Relaxed surfaces of Sm2C2Te (C2/m)

Miller indices refer to the conventional cell with roughly a = 7.5 Å, b = 4.0 Å, c = 7.6 Å, beta = 111.5°. A slab's termination, or an adsorbate's site, needn't be the most stable one. Unless it was free, the lattice is the bulk crystal's, which may come from another functional.

A (111) slab (10 C, 10 Sm and 5 Te atoms), relaxed in r2SCAN:
25
Lattice="4.254 0 0 -0.7872 8.6464 0 0 0 27.5254" pbc="T T F"
Te 2.858 3.392 7.659
Sm 0.744 0.93 7.995
C 1.923 8.103 8.024
C 2.932 7.279 8.099
Sm 0.62 5.786 8.322
Sm 2.428 7.47 10.729
C 0.057 6.035 10.809
Te 0.976 1.315 10.934
C 1.095 5.192 10.857
Sm 2.981 3.756 10.989
Sm 0.595 5.472 13.419
C 2.532 4.01 13.641
Te 2.651 7.943 13.763
C 3.557 3.229 13.884
Sm 1.24 1.767 14.106
Sm 3.109 3.483 16.536
Te 0.859 5.925 16.591
C 1.778 1.204 16.717
C 0.74 2.047 16.668
Sm 2.874 8.415 16.797
Sm 1.215 1.454 19.203
C 2.371 8.606 19.426
Sm 1.091 6.309 19.531
C 3.379 7.782 19.502
Te 3.231 3.847 19.867

A (10-1) slab (20 C, 20 Sm and 10 Te atoms), relaxed in r2SCAN:
50
Lattice="3.9892 0 0 0 16.8187 0 0 0 29.4597" pbc="T T F"
Te 3.615 2.196 7.812
Te 0.381 10.605 7.817
Sm 1.639 4.533 8.513
Sm 2.357 12.944 8.513
C 3.498 6.037 8.57
C 0.486 6.877 8.646
Sm 2.375 8.356 8.609
C 0.497 14.447 8.57
C 3.509 15.288 8.644
Sm 1.62 16.767 8.608
C 1.868 4.381 10.825
C 2.13 12.791 10.825
Sm 3.914 6.002 11.373
Sm 0.084 14.412 11.373
Te 1.978 0.124 11.594
Sm 3.93 2.638 11.601
Te 2.02 8.533 11.595
Sm 0.07 11.047 11.601
C 1.962 4.259 12.158
C 2.037 12.668 12.158
C 3.974 2.389 14.029
C 0.025 10.798 14.029
Sm 2.001 4.094 14.493
Sm 1.999 12.503 14.493
Te 0.001 6.54 14.68
Te 0.011 14.949 14.68
Sm 1.999 0.576 14.868
Sm 2.001 8.986 14.868
C 0.026 2.281 15.332
C 3.975 10.691 15.332
C 2.038 0.411 17.203
C 1.963 8.82 17.203
Sm 0.071 2.032 17.76
Te 2.022 4.546 17.767
Sm 3.931 10.441 17.76
Te 1.98 12.956 17.766
Sm 3.917 7.077 17.988
Sm 0.086 15.486 17.988
C 2.132 0.289 18.536
C 1.871 8.697 18.536
C 0.491 6.201 20.717
C 3.514 14.612 20.715
Sm 2.362 0.137 20.848
Sm 2.38 4.721 20.753
C 3.503 7.041 20.791
Sm 1.643 8.545 20.848
Sm 1.625 13.132 20.752
C 0.502 15.452 20.791
Te 0.386 2.474 21.549
Te 3.62 10.884 21.544
